Relaxed structures: P-3m1 La2O3(0001) on I-42d ZnCN2(110)

8 cells of La2O3(0001) on 3 of ZnCN2(110), with [1-100] along [1-1-1]; the film is strained by −1.1% and −4.8% in the plane and +3.8% along its normal. The learned potential PET-MAD placed the film on the substrate, for up to three pairs of terminations. DFT then relaxed up to 6 Å on each side of the interface, with the rest of the substrate held and the rest of the film rigid, and the same atoms of each slab alone.

The strained slab of P-3m1 La2O3(0001) alone (48 La and 72 O atoms), relaxed in r2SCAN+rVV10:
120
Lattice="-2.7246 6.1467 0 -13.6229 -6.1467 0 0 0 30.24" pbc="T T F"
O -12.651 -4.791 6.55
O -9.245 -3.254 6.547
O -5.499 2.123 6.548
O -2.092 3.66 6.547
O -5.839 -1.718 6.551
O -12.31 -0.949 6.552
O -2.434 -0.181 6.554
O -8.905 0.587 6.55
La -11.424 -2.966 7.236
La -8.019 -1.428 7.236
La -14.49 -0.66 7.236
La -4.614 0.11 7.236
La -11.085 0.878 7.236
La -1.207 1.647 7.236
La -7.678 2.413 7.236
La -4.272 3.948 7.236
O -13.541 -2.777 8.804
O -10.133 -1.242 8.805
O -6.729 0.298 8.803
O -13.2 1.069 8.803
O -3.325 1.839 8.802
O -9.795 2.603 8.803
O -6.387 4.136 8.806
O -2.98 5.673 8.806
La -12.607 -4.864 10.356
La -9.201 -3.327 10.356
La -5.795 -1.791 10.356
La -12.266 -1.023 10.356
La -2.389 -0.255 10.356
La -8.86 0.514 10.357
La -5.455 2.052 10.356
La -2.049 3.589 10.356
O -11.382 -3.037 11.068
O -7.975 -1.5 11.068
O -14.446 -0.732 11.068
O -4.569 0.036 11.066
O -11.041 0.804 11.067
O -1.165 1.572 11.067
O -7.636 2.341 11.068
O -4.229 3.878 11.069
O -12.599 -4.876 12.858
O -9.193 -3.339 12.858
O -5.787 -1.802 12.858
O -12.258 -1.034 12.858
O -2.382 -0.266 12.858
O -8.852 0.503 12.858
O -5.447 2.039 12.858
O -2.041 3.576 12.858
La -11.375 -3.046 13.564
La -7.969 -1.509 13.564
La -14.44 -0.741 13.564
La -4.563 0.027 13.564
La -11.034 0.796 13.564
La -1.157 1.564 13.564
La -7.628 2.332 13.564
La -4.223 3.869 13.564
O -13.514 -2.814 15.122
O -10.108 -1.277 15.122
O -6.702 0.259 15.122
O -13.173 1.028 15.122
O -3.296 1.796 15.122
O -9.767 2.564 15.122
O -6.362 4.101 15.122
O -2.956 5.638 15.122
La -12.591 -4.886 16.68
La -9.185 -3.349 16.68
La -5.779 -1.813 16.68
La -12.25 -1.044 16.68
La -2.373 -0.276 16.68
La -8.844 0.492 16.68
La -5.439 2.029 16.68
La -2.033 3.566 16.68
O -11.367 -3.057 17.387
O -7.961 -1.52 17.387
O -14.432 -0.752 17.387
O -4.555 0.016 17.387
O -11.026 0.785 17.387
O -1.149 1.553 17.387
O -7.62 2.321 17.387
O -4.215 3.858 17.387
O -12.585 -4.893 19.153
O -9.179 -3.356 19.153
O -5.773 -1.819 19.153
O -12.244 -1.051 19.153
O -2.368 -0.283 19.153
O -8.838 0.486 19.153
O -5.433 2.022 19.153
O -2.027 3.559 19.153
La -11.363 -3.067 19.874
La -7.957 -1.53 19.874
La -14.428 -0.762 19.874
La -4.551 0.007 19.874
La -11.022 0.775 19.874
La -1.146 1.543 19.874
La -7.616 2.312 19.874
La -4.211 3.848 19.874
O -13.487 -2.846 21.428
O -10.082 -1.31 21.428
O -6.676 0.227 21.428
O -13.147 0.995 21.428
O -3.27 1.764 21.428
O -9.741 2.532 21.428
O -6.335 4.069 21.428
O -2.93 5.605 21.428
La -12.541 -4.966 23.009
La -9.135 -3.429 23.009
La -5.729 -1.893 23.009
La -12.2 -1.124 23.009
La -2.323 -0.356 23.009
La -8.794 0.412 23.009
La -5.389 1.949 23.009
La -1.983 3.486 23.009
O -11.313 -3.143 23.712
O -7.907 -1.606 23.712
O -14.378 -0.838 23.712
O -4.501 -0.069 23.712
O -10.972 0.699 23.712
O -1.096 1.467 23.712
O -7.567 2.236 23.712
O -4.161 3.772 23.712
